Relaxed structures from a DFT study of HNMe2 adsorbed on bare AlN(10-10)

They can include metastable forms and reference structures, such as a clean host or a free molecule. Learned potentials proposed many of the starting structures, and made any amorphous part.

A slab (Al48C2H7N49), relaxed in r2SCAN+rVV10 with the first 48 atoms held:
106
Lattice="10.556 0 0 -4.6852 8.7729 0 0 0 30" pbc="T T F"
N 8.3 0.931 5.001
N 0.482 2.393 5
N 3.22 3.856 5
N 5.958 5.318 5
N -1.861 6.78 5
N 0.877 8.242 5
Al 1.306 0.851 5.201
Al 4.044 2.313 5.201
Al 6.782 3.775 5.202
Al -1.037 5.237 5.201
Al 1.701 6.699 5.201
Al 4.439 8.161 5.201
Al 6.656 0.716 5.763
N 3.024 0.928 5.84
Al -1.162 2.178 5.763
N 5.762 2.39 5.841
Al 1.576 3.64 5.763
N -2.057 3.853 5.841
Al 4.313 5.102 5.763
N 0.681 5.315 5.84
Al -3.505 6.564 5.763
N 3.419 6.777 5.84
Al -0.767 8.026 5.763
N -4.399 8.239 5.84
N 6.92 0.221 7.64
N -0.898 1.683 7.64
N 1.84 3.146 7.64
N 4.577 4.608 7.64
N -3.241 6.07 7.64
N -0.503 7.532 7.64
Al -0.009 0.019 7.68
Al 2.728 1.482 7.68
Al 5.466 2.944 7.681
Al -2.352 4.406 7.681
Al 0.386 5.868 7.68
Al 3.123 7.33 7.68
Al 5.277 0.003 8.512
N 1.644 0.218 8.535
Al 8.015 1.465 8.512
N 4.381 1.681 8.535
Al 0.197 2.927 8.512
N 7.119 3.143 8.536
Al 2.934 4.389 8.512
N -0.699 4.605 8.535
Al 5.673 5.851 8.512
N 2.038 6.067 8.535
Al -2.146 7.314 8.512
N 4.777 7.529 8.535
Al 1.371 0.732 10.348
N 8.282 0.949 10.325
Al 4.107 2.194 10.347
N 0.471 2.409 10.321
Al 6.844 3.655 10.348
N 3.211 3.872 10.32
Al -0.975 5.126 10.345
N 5.951 5.336 10.321
Al 1.761 6.587 10.341
N -1.865 6.805 10.325
Al 4.497 8.049 10.345
N 0.868 8.259 10.317
Al 6.622 0.744 11.196
N 3.009 0.955 11.219
Al 9.372 2.211 11.169
N 5.747 2.417 11.219
Al 1.559 3.67 11.17
N -2.066 3.879 11.222
Al 4.298 5.133 11.17
N 0.673 5.337 11.218
Al -3.521 6.601 11.17
N 3.405 6.795 11.217
Al -0.771 8.07 11.197
N 6.14 8.262 11.221
N 6.919 0.2 13.013
N -0.888 1.665 13.012
N 1.848 3.124 13.009
N 4.59 4.589 13.009
N -3.231 6.051 13.012
N -0.484 7.521 13.015
Al 2.763 1.449 13.098
Al 5.474 2.897 13.097
Al -2.337 4.377 13.098
Al 0.395 5.843 13.076
Al 3.139 7.308 13.074
Al -4.679 8.764 13.098
Al 7.94 1.586 13.625
Al 0.131 3.05 13.642
Al 2.878 4.496 13.643
Al 5.607 5.975 13.642
Al -2.204 7.443 13.625
Al 5.231 0.091 13.845
N 1.65 0.207 13.865
N 4.386 1.673 13.879
N 7.124 3.131 13.865
N -0.688 4.597 13.871
N 2.051 6.045 13.881
N 4.777 7.516 13.871
H 1.443 7.177 15.308
N 0.983 8.065 15.617
H 7.618 0.018 15.892
H -0.733 6.899 15.934
C 6.64 0.101 16.377
H 6.32 1.144 16.408
C -0.221 7.743 16.406
H -0.885 8.608 16.448
H 0.047 7.437 17.421
H 2.065 8.495 17.397
